Relaxed structures from a DFT study of the etch step (*O)3SiBr + HCl(g) → (*O)3SiCl + HBr(g) (HCl replacing Br) on α-cristobalite SiO2(101) with 4.9 single silanols per nm²

They can include metastable forms, forms that only their symmetry keeps from distorting, and reference structures, such as a clean host or a free molecule. Many lattices were held, and may come from another functional. Learned potentials proposed many of the starting structures, and made any amorphous part.

A slab (1 Br, 1 Cl, 16 H, 63 O and 32 Si atoms), relaxed in r2SCAN+rVV10 with the first 40 atoms held:
113
Lattice="12.8567 0 0 -2.0524 12.6918 0 0 0 22.5" pbc="T T F"
H 7.08 2.814 6
H 3.353 5.987 6
H -0.375 9.16 6
H 8.755 12.333 6
H 1.73 0.184 6.474
H 10.859 3.357 6.474
H 7.132 6.53 6.474
H 3.405 9.703 6.474
O 5.86 1.102 7.332
O 2.133 4.275 7.332
O 11.262 7.448 7.332
O 7.535 10.621 7.332
Si 6.589 2.542 7.355
Si 2.862 5.715 7.355
Si -0.866 8.888 7.355
Si 8.264 12.061 7.355
Si 2.254 0.295 7.843
O 9.267 0.518 7.774
Si 11.383 3.467 7.843
O 5.539 3.691 7.774
Si 7.656 6.64 7.843
O 1.812 6.864 7.774
Si 3.929 9.813 7.843
O 10.941 10.037 7.774
O 0 2.816 7.898
O 9.129 5.989 7.898
O 5.402 9.162 7.898
O 1.675 12.335 7.898
Si 5.232 0.017 8.345
O 2.383 1.84 8.29
Si 1.505 3.19 8.345
O 11.512 5.013 8.29
Si 10.634 6.363 8.345
O 7.785 8.186 8.29
Si 6.907 9.536 8.345
O 4.058 11.358 8.29
O 7.806 2.577 8.414
O 4.078 5.75 8.414
O 0.351 8.923 8.414
O 9.481 12.096 8.414
Si 9.11 1.722 8.848
Si 10.778 11.238 8.847
O 10.409 2.678 8.865
Si 5.377 4.892 8.852
O 6.679 5.849 8.865
Si 1.648 8.064 8.852
O 2.953 9.02 8.867
O -0.771 12.189 8.867
O 5.242 0.622 9.849
O 1.551 3.852 9.81
O 10.656 7.013 9.822
O 6.931 10.159 9.834
O 8.951 1.138 10.348
O 5.189 4.299 10.342
O 1.436 7.488 10.346
O 10.547 10.659 10.333
O 0.176 2.117 11.199
Si 4.635 0.392 11.328
Si 0.904 3.563 11.252
O 9.228 5.356 11.253
Si 10.021 6.767 11.283
O 5.484 8.531 11.315
Si 6.324 9.911 11.303
O 1.84 11.65 11.367
O -0.155 4.726 11.605
O 3.622 1.588 11.701
O 9.015 7.973 11.65
O 5.322 11.143 11.654
Si -1.743 10.834 11.837
Si 9.502 1.384 11.853
Si 5.717 4.499 11.862
Si 1.959 7.63 11.871
O -0.283 10.152 11.946
O 3.439 7.005 12.015
O 10.96 0.741 12.086
O 7.185 3.86 12.053
O 9.611 2.946 12.213
O 5.845 6.066 12.231
O -1.569 12.393 12.229
Si 12.515 1.085 12.343
O 2.079 9.182 12.324
O 5.846 0.435 12.417
O 2.071 3.603 12.365
Si 8.712 4.286 12.361
O 11.208 6.758 12.381
Si 4.965 7.407 12.37
O 7.491 9.932 12.41
Si 1.22 10.553 12.381
Si 5.148 12.322 12.732
O 8.455 0.622 12.836
Si 3.388 2.772 12.793
O 4.68 3.74 12.843
Si -0.36 5.857 12.751
O 0.939 6.823 12.832
Si 8.828 9.098 12.809
O 10.099 10.095 12.848
O -0.122 1.772 13.804
O 8.821 4.906 13.851
O 5.187 7.924 13.893
O 1.302 11.233 13.854
H 4.894 8.81 14.132
H 0.774 1.723 14.169
H 9.702 5.079 14.206
O -0.703 5.15 14.173
O 3.004 2.175 14.251
H -0.388 4.249 14.308
O 8.689 8.464 14.285
H 7.917 7.914 14.459
H 1.013 10.72 14.612
Br 4.946 11.375 14.744
H 3.727 1.893 14.83
H 6.146 0.778 15.608
Cl 5.784 1.986 15.897

A slab (1 Br, 1 Cl, 16 H, 63 O and 32 Si atoms), relaxed in r2SCAN+rVV10 with the first 40 atoms held:
113
Lattice="12.8567 0 0 -2.0524 12.6918 0 0 0 22.5" pbc="T T F"
H 7.08 2.814 6
H 3.353 5.987 6
H -0.375 9.16 6
H 8.755 12.333 6
H 1.73 0.184 6.474
H 10.859 3.357 6.474
H 7.132 6.53 6.474
H 3.405 9.703 6.474
O 5.86 1.102 7.332
O 2.133 4.275 7.332
O 11.262 7.448 7.332
O 7.535 10.621 7.332
Si 6.589 2.542 7.355
Si 2.862 5.715 7.355
Si -0.866 8.888 7.355
Si 8.264 12.061 7.355
Si 2.254 0.295 7.843
O 9.267 0.518 7.774
Si 11.383 3.467 7.843
O 5.539 3.691 7.774
Si 7.656 6.64 7.843
O 1.812 6.864 7.774
Si 3.929 9.813 7.843
O 10.941 10.037 7.774
O 0 2.816 7.898
O 9.129 5.989 7.898
O 5.402 9.162 7.898
O 1.675 12.335 7.898
Si 5.232 0.017 8.345
O 2.383 1.84 8.29
Si 1.505 3.19 8.345
O 11.512 5.013 8.29
Si 10.634 6.363 8.345
O 7.785 8.186 8.29
Si 6.907 9.536 8.345
O 4.058 11.358 8.29
O 7.806 2.577 8.414
O 4.078 5.75 8.414
O 0.351 8.923 8.414
O 9.481 12.096 8.414
Si 1.643 8.063 8.85
Si 10.78 11.238 8.849
Si 9.109 1.723 8.85
O 10.41 2.677 8.865
Si 5.377 4.893 8.858
O 6.682 5.848 8.865
O 2.954 9.013 8.869
O -0.772 12.191 8.867
O 5.267 0.634 9.836
O 1.547 3.839 9.819
O 10.695 7.018 9.812
O 6.908 10.121 9.858
O 1.369 7.485 10.33
O 10.566 10.67 10.345
O 8.939 1.166 10.358
O 5.196 4.328 10.363
O 0.164 2.104 11.207
O 9.232 5.323 11.173
Si 10.026 6.733 11.241
Si 4.632 0.357 11.291
Si 0.902 3.545 11.262
Si 6.305 9.881 11.339
O 1.831 11.614 11.27
O 5.496 8.486 11.378
O 3.593 1.541 11.645
O -0.159 4.708 11.619
O 9.001 7.932 11.579
O 5.326 11.121 11.703
Si 1.924 7.614 11.844
Si 9.458 1.39 11.877
Si 5.684 4.509 11.9
O 3.391 6.958 11.9
Si -1.749 10.843 11.861
O -0.279 10.203 12.008
O 10.923 0.759 12.106
O 7.174 3.918 12.104
O 9.572 2.952 12.272
Si 8.713 4.318 12.341
O 5.773 6.06 12.342
O 2.075 9.165 12.288
O -1.622 12.396 12.283
O 5.808 0.399 12.406
Si 12.477 1.098 12.363
O 2.071 3.576 12.378
O 11.177 6.732 12.375
Si 4.861 7.398 12.41
O 7.495 9.887 12.441
Si 1.255 10.553 12.359
Si 8.834 9.038 12.746
O 8.409 0.625 12.839
Si 3.375 2.698 12.761
O 4.665 3.667 12.836
Si -0.378 5.847 12.752
O 0.911 6.82 12.829
O 10.086 10.049 12.832
Si 5.111 12.3 12.784
O -0.159 1.811 13.813
O 8.928 5.074 13.776
O 1.395 11.231 13.834
O 4.691 7.998 13.889
H 8.737 7.275 14.127
H 0.743 1.767 14.165
O 2.994 2.018 14.191
H 9.818 4.998 14.155
O -0.757 5.145 14.171
O 8.681 8.243 14.171
H -0.404 4.261 14.335
H 3.428 1.188 14.42
H 2.062 10.857 14.419
H 5.377 8.087 14.565
Cl 4.88 11.511 14.641
H 7.683 8.54 15.505
Br 6.669 8.561 16.56

A slab (1 Br, 1 Cl, 16 H, 63 O and 32 Si atoms), relaxed in r2SCAN+rVV10 with the first 40 atoms held:
113
Lattice="12.8567 0 0 -2.0524 12.6918 0 0 0 22.5" pbc="T T F"
H 7.08 2.814 6
H 3.353 5.987 6
H -0.375 9.16 6
H 8.755 12.333 6
H 1.73 0.184 6.474
H 10.859 3.357 6.474
H 7.132 6.53 6.474
H 3.405 9.703 6.474
O 5.86 1.102 7.332
O 2.133 4.275 7.332
O 11.262 7.448 7.332
O 7.535 10.621 7.332
Si 6.589 2.542 7.355
Si 2.862 5.715 7.355
Si -0.866 8.888 7.355
Si 8.264 12.061 7.355
Si 2.254 0.295 7.843
O 9.267 0.518 7.774
Si 11.383 3.467 7.843
O 5.539 3.691 7.774
Si 7.656 6.64 7.843
O 1.812 6.864 7.774
Si 3.929 9.813 7.843
O 10.941 10.037 7.774
O 0 2.816 7.898
O 9.129 5.989 7.898
O 5.402 9.162 7.898
O 1.675 12.335 7.898
Si 5.232 0.017 8.345
O 2.383 1.84 8.29
Si 1.505 3.19 8.345
O 11.512 5.013 8.29
Si 10.634 6.363 8.345
O 7.785 8.186 8.29
Si 6.907 9.536 8.345
O 4.058 11.358 8.29
O 7.806 2.577 8.414
O 4.078 5.75 8.414
O 0.351 8.923 8.414
O 9.481 12.096 8.414
Si 9.108 1.722 8.846
Si 1.653 8.067 8.85
O 10.409 2.677 8.867
Si 5.374 4.89 8.852
O 6.68 5.843 8.866
O 2.954 9.024 8.864
Si 10.779 11.237 8.85
O -0.775 12.193 8.867
O 5.281 0.657 9.825
O 1.505 3.84 9.823
O 10.678 6.985 9.833
O 6.908 10.167 9.834
O 8.94 1.138 10.345
O 5.147 4.288 10.333
O 1.474 7.496 10.346
O 10.568 10.653 10.341
O 1.786 11.664 11.216
Si 4.612 0.39 11.262
O 0.123 2.175 11.291
Si 0.887 3.61 11.293
O 9.181 5.372 11.262
Si 10.027 6.754 11.288
O 5.561 8.486 11.333
Si 6.313 9.914 11.312
O 3.586 1.583 11.605
O 9.034 7.985 11.611
O -0.135 4.793 11.679
O 5.285 11.117 11.684
Si 9.442 1.371 11.864
Si 5.684 4.461 11.852
Si 1.995 7.697 11.868
Si -1.749 10.841 11.856
O 7.158 3.814 11.99
O -0.275 10.21 12.017
O 10.902 0.732 12.123
O 3.456 7.048 12.065
O 9.571 2.935 12.239
O 5.829 6.019 12.235
O -1.61 12.412 12.221
Si 8.668 4.276 12.334
O 2.134 9.264 12.254
Si 1.253 10.611 12.333
O 5.773 0.402 12.398
Si 12.455 1.082 12.357
O 2.088 3.621 12.372
O 11.174 6.738 12.425
Si 4.995 7.396 12.404
O 7.509 9.982 12.394
Si 3.369 2.716 12.747
O 8.38 0.619 12.826
O 4.674 3.667 12.84
Si -0.32 5.945 12.819
O 0.933 6.96 12.824
Si 8.809 9.096 12.769
Si 5.077 12.3 12.763
O 10.091 10.083 12.855
O 8.826 4.95 13.806
O 1.376 11.319 13.798
O -0.213 1.684 13.877
O 5.118 7.964 13.912
H 0.698 1.851 14.175
O 2.966 1.989 14.15
O 8.46 8.382 14.185
H 3.316 1.103 14.305
O -0.386 5.35 14.312
H 6.001 8.144 14.257
H 2.163 11.099 14.313
H 8.86 7.524 14.365
H 9.115 4.353 14.51
H 11.743 4.792 14.609
H 11.516 2.355 14.843
Br 4.809 11.456 14.781
Cl 10.651 2.946 15.673

A slab (1 Br, 1 Cl, 16 H, 63 O and 32 Si atoms), relaxed in r2SCAN+rVV10 with the first 40 atoms held:
113
Lattice="12.8567 0 0 -2.0524 12.6918 0 0 0 22.5" pbc="T T F"
H 7.08 2.814 6
H 3.353 5.987 6
H -0.375 9.16 6
H 8.755 12.333 6
H 1.73 0.184 6.474
H 10.859 3.357 6.474
H 7.132 6.53 6.474
H 3.405 9.703 6.474
O 5.86 1.102 7.332
O 2.133 4.275 7.332
O 11.262 7.448 7.332
O 7.535 10.621 7.332
Si 6.589 2.542 7.355
Si 2.862 5.715 7.355
Si -0.866 8.888 7.355
Si 8.264 12.061 7.355
Si 2.254 0.295 7.843
O 9.267 0.518 7.774
Si 11.383 3.467 7.843
O 5.539 3.691 7.774
Si 7.656 6.64 7.843
O 1.812 6.864 7.774
Si 3.929 9.813 7.843
O 10.941 10.037 7.774
O 0 2.816 7.898
O 9.129 5.989 7.898
O 5.402 9.162 7.898
O 1.675 12.335 7.898
Si 5.232 0.017 8.345
O 2.383 1.84 8.29
Si 1.505 3.19 8.345
O 11.512 5.013 8.29
Si 10.634 6.363 8.345
O 7.785 8.186 8.29
Si 6.907 9.536 8.345
O 4.058 11.358 8.29
O 7.806 2.577 8.414
O 4.078 5.75 8.414
O 0.351 8.923 8.414
O 9.481 12.096 8.414
Si 9.107 1.722 8.847
Si 1.652 8.067 8.85
O 10.41 2.676 8.867
Si 5.375 4.89 8.851
O 6.68 5.845 8.866
O 2.954 9.023 8.865
Si 10.779 11.237 8.853
O -0.774 12.192 8.867
O 5.274 0.656 9.826
O 1.514 3.831 9.825
O 10.684 6.994 9.827
O 6.909 10.166 9.835
O 8.931 1.145 10.346
O 5.155 4.291 10.334
O 1.469 7.496 10.348
O 10.569 10.659 10.347
O 9.2 5.362 11.244
O 1.775 11.672 11.225
Si 4.606 0.396 11.265
O 0.137 2.162 11.303
Si 0.895 3.596 11.293
Si 10.028 6.752 11.277
O 5.54 8.497 11.327
Si 6.309 9.917 11.312
O 3.587 1.594 11.614
O 9.024 7.973 11.6
O -0.133 4.786 11.651
O 5.289 11.125 11.683
Si 9.44 1.377 11.865
Si 5.693 4.474 11.851
Si 1.988 7.703 11.868
Si 11.095 10.843 11.869
O 7.168 3.836 11.998
O -0.286 10.214 12.036
O 10.897 0.728 12.104
O 3.446 7.051 12.077
O 9.575 2.939 12.242
O 5.829 6.036 12.228
Si 8.683 4.286 12.34
O 2.123 9.269 12.254
Si 1.243 10.618 12.342
O -1.627 12.409 12.253
O 5.769 0.403 12.399
Si 12.442 1.086 12.38
O 2.09 3.632 12.379
O 11.186 6.752 12.406
Si 4.987 7.405 12.402
O 7.5 9.965 12.4
O 8.377 0.626 12.827
Si 3.377 2.731 12.754
O 4.679 3.687 12.84
Si -0.322 5.933 12.78
O 0.926 6.962 12.832
Si 8.801 9.075 12.767
Si 5.077 12.307 12.761
O 10.079 10.067 12.857
O 8.837 4.98 13.801
O 1.374 11.311 13.812
O -0.27 1.702 13.889
O 5.111 7.973 13.911
H 0.624 1.912 14.198
O 2.995 2.021 14.169
O -0.477 5.18 14.205
O 8.47 8.333 14.174
H 3.326 1.128 14.321
H 8.762 7.417 14.27
H 5.995 8.161 14.252
H 2.198 11.143 14.288
H 9.283 4.439 14.474
Br 4.802 11.455 14.777
H 11.293 2.415 14.885
H -0.29 5.664 15.012
Cl 10.312 2.749 15.689

A slab (1 Br, 1 Cl, 16 H, 63 O and 32 Si atoms), relaxed in r2SCAN+rVV10 with the first 40 atoms held:
113
Lattice="12.8567 0 0 -2.0524 12.6918 0 0 0 22.5" pbc="T T F"
H 7.08 2.814 6
H 3.353 5.987 6
H -0.375 9.16 6
H 8.755 12.333 6
H 1.73 0.184 6.474
H 10.859 3.357 6.474
H 7.132 6.53 6.474
H 3.405 9.703 6.474
O 5.86 1.102 7.332
O 2.133 4.275 7.332
O 11.262 7.448 7.332
O 7.535 10.621 7.332
Si 6.589 2.542 7.355
Si 2.862 5.715 7.355
Si -0.866 8.888 7.355
Si 8.264 12.061 7.355
Si 2.254 0.295 7.843
O 9.267 0.518 7.774
Si 11.383 3.467 7.843
O 5.539 3.691 7.774
Si 7.656 6.64 7.843
O 1.812 6.864 7.774
Si 3.929 9.813 7.843
O 10.941 10.037 7.774
O 0 2.816 7.898
O 9.129 5.989 7.898
O 5.402 9.162 7.898
O 1.675 12.335 7.898
Si 5.232 0.017 8.345
O 2.383 1.84 8.29
Si 1.505 3.19 8.345
O 11.512 5.013 8.29
Si 10.634 6.363 8.345
O 7.785 8.186 8.29
Si 6.907 9.536 8.345
O 4.058 11.358 8.29
O 7.806 2.577 8.414
O 4.078 5.75 8.414
O 0.351 8.923 8.414
O 9.481 12.096 8.414
Si 9.107 1.724 8.848
Si 5.372 4.89 8.849
O 10.41 2.675 8.868
O 6.68 5.842 8.867
Si 1.651 8.066 8.853
O 2.954 9.023 8.864
Si 10.779 11.237 8.854
O -0.772 12.19 8.866
O 5.277 0.65 9.829
O 1.533 3.838 9.82
O 10.686 6.99 9.829
O 6.918 10.16 9.836
O 5.134 4.283 10.325
O 8.922 1.168 10.36
O 1.467 7.499 10.352
O 10.559 10.675 10.352
O 0.135 2.136 11.234
O 9.207 5.354 11.242
O 1.803 11.644 11.232
Si 4.612 0.379 11.268
Si 0.891 3.572 11.272
Si 10.042 6.744 11.284
O 5.533 8.498 11.332
Si 6.32 9.907 11.312
O 3.585 1.567 11.62
O -0.146 4.753 11.631
O 9.038 7.965 11.61
O 5.319 11.138 11.668
Si 5.668 4.464 11.842
Si 9.442 1.402 11.872
Si 1.97 7.679 11.883
Si 11.088 10.856 11.874
O 7.143 3.815 11.973
O -0.291 10.228 12.019
O 10.896 0.762 12.109
O 3.44 7.047 12.08
O 5.818 6.025 12.216
O 9.538 2.953 12.303
Si 8.641 4.306 12.332
O 2.094 9.242 12.294
Si 1.237 10.606 12.349
O -1.644 12.416 12.28
O 5.783 0.401 12.398
Si 12.451 1.114 12.375
O 2.07 3.592 12.377
O 11.191 6.721 12.416
Si 4.981 7.398 12.402
O 7.505 9.951 12.404
Si 3.365 2.706 12.757
O 4.659 3.676 12.833
Si -0.326 5.88 12.792
O 0.919 6.909 12.83
Si 8.811 9.067 12.775
Si 5.083 12.297 12.758
O 8.377 0.646 12.857
O 10.08 10.067 12.861
O -0.233 1.812 13.835
O 8.752 5.064 13.767
O 1.364 11.323 13.809
O 5.123 7.957 13.912
H 0.666 1.847 14.192
O 3.004 1.993 14.174
O -0.456 5.196 14.248
H 6.012 8.13 14.246
O 8.473 8.332 14.183
H 3.338 1.099 14.318
H -0.675 4.258 14.284
H 8.811 7.435 14.301
H 2.12 11.062 14.35
H 8.553 4.515 14.54
H 8.17 1.728 14.566
Br 4.831 11.428 14.766
Cl 7.892 2.491 15.573

A slab (1 Br, 1 Cl, 16 H, 63 O and 32 Si atoms), relaxed in r2SCAN+rVV10 with the first 40 atoms held:
113
Lattice="12.8567 0 0 -2.0524 12.6918 0 0 0 22.5" pbc="T T F"
H 7.08 2.814 6
H 3.353 5.987 6
H -0.375 9.16 6
H 8.755 12.333 6
H 1.73 0.184 6.474
H 10.859 3.357 6.474
H 7.132 6.53 6.474
H 3.405 9.703 6.474
O 5.86 1.102 7.332
O 2.133 4.275 7.332
O 11.262 7.448 7.332
O 7.535 10.621 7.332
Si 6.589 2.542 7.355
Si 2.862 5.715 7.355
Si -0.866 8.888 7.355
Si 8.264 12.061 7.355
Si 2.254 0.295 7.843
O 9.267 0.518 7.774
Si 11.383 3.467 7.843
O 5.539 3.691 7.774
Si 7.656 6.64 7.843
O 1.812 6.864 7.774
Si 3.929 9.813 7.843
O 10.941 10.037 7.774
O 0 2.816 7.898
O 9.129 5.989 7.898
O 5.402 9.162 7.898
O 1.675 12.335 7.898
Si 5.232 0.017 8.345
O 2.383 1.84 8.29
Si 1.505 3.19 8.345
O 11.512 5.013 8.29
Si 10.634 6.363 8.345
O 7.785 8.186 8.29
Si 6.907 9.536 8.345
O 4.058 11.358 8.29
O 7.806 2.577 8.414
O 4.078 5.75 8.414
O 0.351 8.923 8.414
O 9.481 12.096 8.414
Si 9.107 1.724 8.848
Si 5.372 4.89 8.849
O 10.41 2.676 8.868
O 6.68 5.842 8.867
Si 1.652 8.066 8.853
O 2.954 9.023 8.865
Si 10.778 11.237 8.854
O -0.772 12.19 8.866
O 5.276 0.649 9.83
O 1.532 3.838 9.819
O 10.685 6.989 9.83
O 6.919 10.16 9.836
O 5.134 4.283 10.325
O 8.923 1.168 10.36
O 1.468 7.5 10.352
O 10.558 10.675 10.352
O 0.132 2.138 11.232
O 9.204 5.357 11.246
O 1.798 11.646 11.232
Si 4.611 0.379 11.269
Si 0.889 3.573 11.271
Si 10.041 6.745 11.286
O 5.532 8.497 11.33
Si 6.318 9.907 11.31
O 3.585 1.569 11.622
O -0.147 4.755 11.629
O 9.039 7.968 11.612
O 5.316 11.138 11.664
Si 5.667 4.464 11.842
Si 9.441 1.403 11.872
Si 1.97 7.68 11.884
Si 11.087 10.858 11.874
O 7.142 3.813 11.974
O -0.294 10.228 12.021
O 10.895 0.763 12.114
O 3.44 7.05 12.083
O 5.817 6.024 12.216
O 9.537 2.954 12.302
Si 8.639 4.306 12.334
O 2.093 9.243 12.294
Si 1.235 10.607 12.349
O -1.644 12.418 12.277
O 5.781 0.399 12.399
Si 12.451 1.116 12.375
O 2.068 3.593 12.376
O 11.189 6.72 12.419
Si 4.982 7.398 12.402
O 7.502 9.953 12.404
Si 3.363 2.708 12.758
O 4.657 3.677 12.833
Si -0.327 5.881 12.792
O 0.918 6.911 12.829
Si 8.809 9.071 12.776
Si 5.082 12.295 12.756
O 8.374 0.645 12.854
O 10.077 10.072 12.862
O -0.226 1.815 13.834
O 8.747 5.06 13.771
O 1.363 11.326 13.809
O 5.128 7.959 13.911
H 0.676 1.847 14.185
O 2.997 1.998 14.175
O -0.455 5.194 14.247
H 6.019 8.133 14.242
O 8.469 8.339 14.185
H 3.34 1.109 14.327
H -0.654 4.252 14.284
H 8.814 7.445 14.307
H 2.111 11.056 14.354
H 8.553 4.509 14.543
H 8.188 1.708 14.559
Br 4.836 11.422 14.763
Cl 7.933 2.456 15.582

A slab (1 Cl, 15 H, 63 O and 32 Si atoms), relaxed in r2SCAN+rVV10 with the first 40 atoms held:
111
Lattice="12.8567 0 0 -2.0524 12.6918 0 0 0 22.5" pbc="T T F"
H 7.08 2.814 6
H 3.353 5.987 6
H -0.375 9.16 6
H 8.755 12.333 6
H 1.73 0.184 6.474
H 10.859 3.357 6.474
H 7.132 6.53 6.474
H 3.405 9.703 6.474
O 5.86 1.102 7.332
O 2.133 4.275 7.332
O 11.262 7.448 7.332
O 7.535 10.621 7.332
Si 6.589 2.542 7.355
Si 2.862 5.715 7.355
Si -0.866 8.888 7.355
Si 8.264 12.061 7.355
Si 2.254 0.295 7.843
O 9.267 0.518 7.774
Si 11.383 3.467 7.843
O 5.539 3.691 7.774
Si 7.656 6.64 7.843
O 1.812 6.864 7.774
Si 3.929 9.813 7.843
O 10.941 10.037 7.774
O 0 2.816 7.898
O 9.129 5.989 7.898
O 5.402 9.162 7.898
O 1.675 12.335 7.898
Si 5.232 0.017 8.345
O 2.383 1.84 8.29
Si 1.505 3.19 8.345
O 11.512 5.013 8.29
Si 10.634 6.363 8.345
O 7.785 8.186 8.29
Si 6.907 9.536 8.345
O 4.058 11.358 8.29
O 7.806 2.577 8.414
O 4.078 5.75 8.414
O 0.351 8.923 8.414
O 9.481 12.096 8.414
Si 9.108 1.721 8.849
Si 10.778 11.239 8.846
O 10.409 2.676 8.864
Si 5.377 4.891 8.854
O 6.679 5.848 8.866
Si 1.648 8.066 8.853
O 2.954 9.019 8.868
O -0.771 12.189 8.867
O 5.271 0.628 9.84
O 1.553 3.844 9.816
O 10.651 7.008 9.824
O 6.925 10.155 9.837
O 8.941 1.136 10.347
O 5.178 4.308 10.348
O 10.547 10.663 10.334
O 1.427 7.507 10.353
O 0.155 2.121 11.201
Si 4.64 0.372 11.299
Si 0.899 3.559 11.258
O 9.216 5.348 11.253
Si 10.008 6.76 11.282
O 5.487 8.512 11.312
Si 6.313 9.904 11.305
O 1.828 11.635 11.301
O 3.607 1.562 11.641
O -0.148 4.732 11.609
O 9.002 7.965 11.649
O 5.303 11.126 11.66
Si 11.098 10.845 11.843
Si 9.47 1.373 11.861
Si 5.687 4.492 11.877
Si 1.942 7.645 11.882
O 3.42 7.02 12.024
O -0.294 10.174 11.963
O 10.934 0.741 12.095
O 7.162 3.867 12.064
O 9.578 2.937 12.226
O -1.59 12.404 12.237
Si 12.487 1.093 12.346
O 5.797 6.051 12.279
O 5.815 0.406 12.418
O 2.065 3.583 12.379
Si 8.692 4.284 12.364
O 11.194 6.753 12.38
Si 4.946 7.416 12.384
O 2.059 9.196 12.351
O 7.479 9.922 12.416
Si 1.216 10.575 12.359
O 8.422 0.607 12.832
Si 3.374 2.714 12.759
O 4.657 3.692 12.838
Si -0.37 5.86 12.754
O 0.92 6.836 12.84
Si 8.819 9.092 12.809
O 10.082 10.099 12.844
Si 5.119 12.293 12.757
O -0.148 1.788 13.804
O 8.811 4.919 13.85
O 1.326 11.323 13.806
O 5.155 7.962 13.897
H 0.759 1.761 14.145
H 4.952 8.881 14.103
O 3.003 2.018 14.186
O -0.717 5.147 14.172
H 9.698 5.076 14.2
H -0.421 4.237 14.298
O 8.707 8.455 14.286
H 3.432 1.177 14.383
H 8.009 7.812 14.448
H 1.218 10.788 14.596
Cl 4.912 11.43 14.599

A slab (1 Cl, 15 H, 63 O and 32 Si atoms), relaxed in r2SCAN+rVV10 with the first 40 atoms held:
111
Lattice="12.8567 0 0 -2.0524 12.6918 0 0 0 22.5" pbc="T T F"
H 7.08 2.814 6
H 3.353 5.987 6
H -0.375 9.16 6
H 8.755 12.333 6
H 1.73 0.184 6.474
H 10.859 3.357 6.474
H 7.132 6.53 6.474
H 3.405 9.703 6.474
O 5.86 1.102 7.332
O 2.133 4.275 7.332
O 11.262 7.448 7.332
O 7.535 10.621 7.332
Si 6.589 2.542 7.355
Si 2.862 5.715 7.355
Si -0.866 8.888 7.355
Si 8.264 12.061 7.355
Si 2.254 0.295 7.843
O 9.267 0.518 7.774
Si 11.383 3.467 7.843
O 5.539 3.691 7.774
Si 7.656 6.64 7.843
O 1.812 6.864 7.774
Si 3.929 9.813 7.843
O 10.941 10.037 7.774
O 0 2.816 7.898
O 9.129 5.989 7.898
O 5.402 9.162 7.898
O 1.675 12.335 7.898
Si 5.232 0.017 8.345
O 2.383 1.84 8.29
Si 1.505 3.19 8.345
O 11.512 5.013 8.29
Si 10.634 6.363 8.345
O 7.785 8.186 8.29
Si 6.907 9.536 8.345
O 4.058 11.358 8.29
O 7.806 2.577 8.414
O 4.078 5.75 8.414
O 0.351 8.923 8.414
O 9.481 12.096 8.414
Si 9.108 1.723 8.848
O 10.41 2.677 8.865
Si 5.378 4.891 8.853
O 6.679 5.849 8.865
Si 1.649 8.065 8.855
O 2.954 9.02 8.867
Si 10.778 11.238 8.852
O -0.772 12.19 8.867
O 5.261 0.639 9.835
O 1.54 3.838 9.82
O 10.672 7.017 9.816
O 6.903 10.162 9.836
O 5.191 4.295 10.344
O 10.556 10.671 10.348
O 8.936 1.154 10.351
O 1.44 7.496 10.353
O 0.134 2.131 11.223
O 9.195 5.354 11.197
Si 4.602 0.385 11.282
Si 0.882 3.568 11.262
Si 9.994 6.763 11.251
O 5.478 8.525 11.326
Si 6.28 9.929 11.305
O 1.779 11.653 11.266
O 3.579 1.587 11.621
O -0.162 4.751 11.604
O 8.981 7.969 11.592
O 5.282 11.158 11.661
Si 9.443 1.397 11.87
Si 5.68 4.507 11.875
Si 1.932 7.664 11.888
Si 11.07 10.85 11.874
O -0.313 10.217 12.034
O 10.901 0.764 12.124
O 7.159 3.901 12.11
O 3.402 7.036 12.081
O 9.567 2.962 12.238
O 5.793 6.073 12.238
Si 8.696 4.319 12.346
O 2.054 9.223 12.309
O -1.647 12.409 12.278
O 5.767 0.419 12.411
Si 12.455 1.112 12.372
O 2.048 3.604 12.384
O 11.152 6.755 12.38
Si 4.933 7.433 12.404
O 7.464 9.961 12.402
Si 1.215 10.599 12.368
Si -0.393 5.881 12.745
O 8.376 0.647 12.829
Si 3.359 2.73 12.752
O 4.643 3.71 12.831
O 0.885 6.868 12.834
Si 8.769 9.074 12.763
O 10.046 10.064 12.847
Si 5.08 12.323 12.761
O -0.174 1.815 13.826
O 8.91 5.026 13.802
O 1.353 11.297 13.836
O 5.039 8.013 13.909
H 0.732 1.774 14.169
O 2.992 2.028 14.176
H 9.812 4.979 14.154
O -0.758 5.162 14.16
O 8.446 8.337 14.173
H -0.401 4.278 14.313
H 8.69 7.407 14.255
H 5.912 8.232 14.254
H 3.399 1.176 14.368
H 2.063 10.971 14.399
Cl 4.855 11.5 14.609
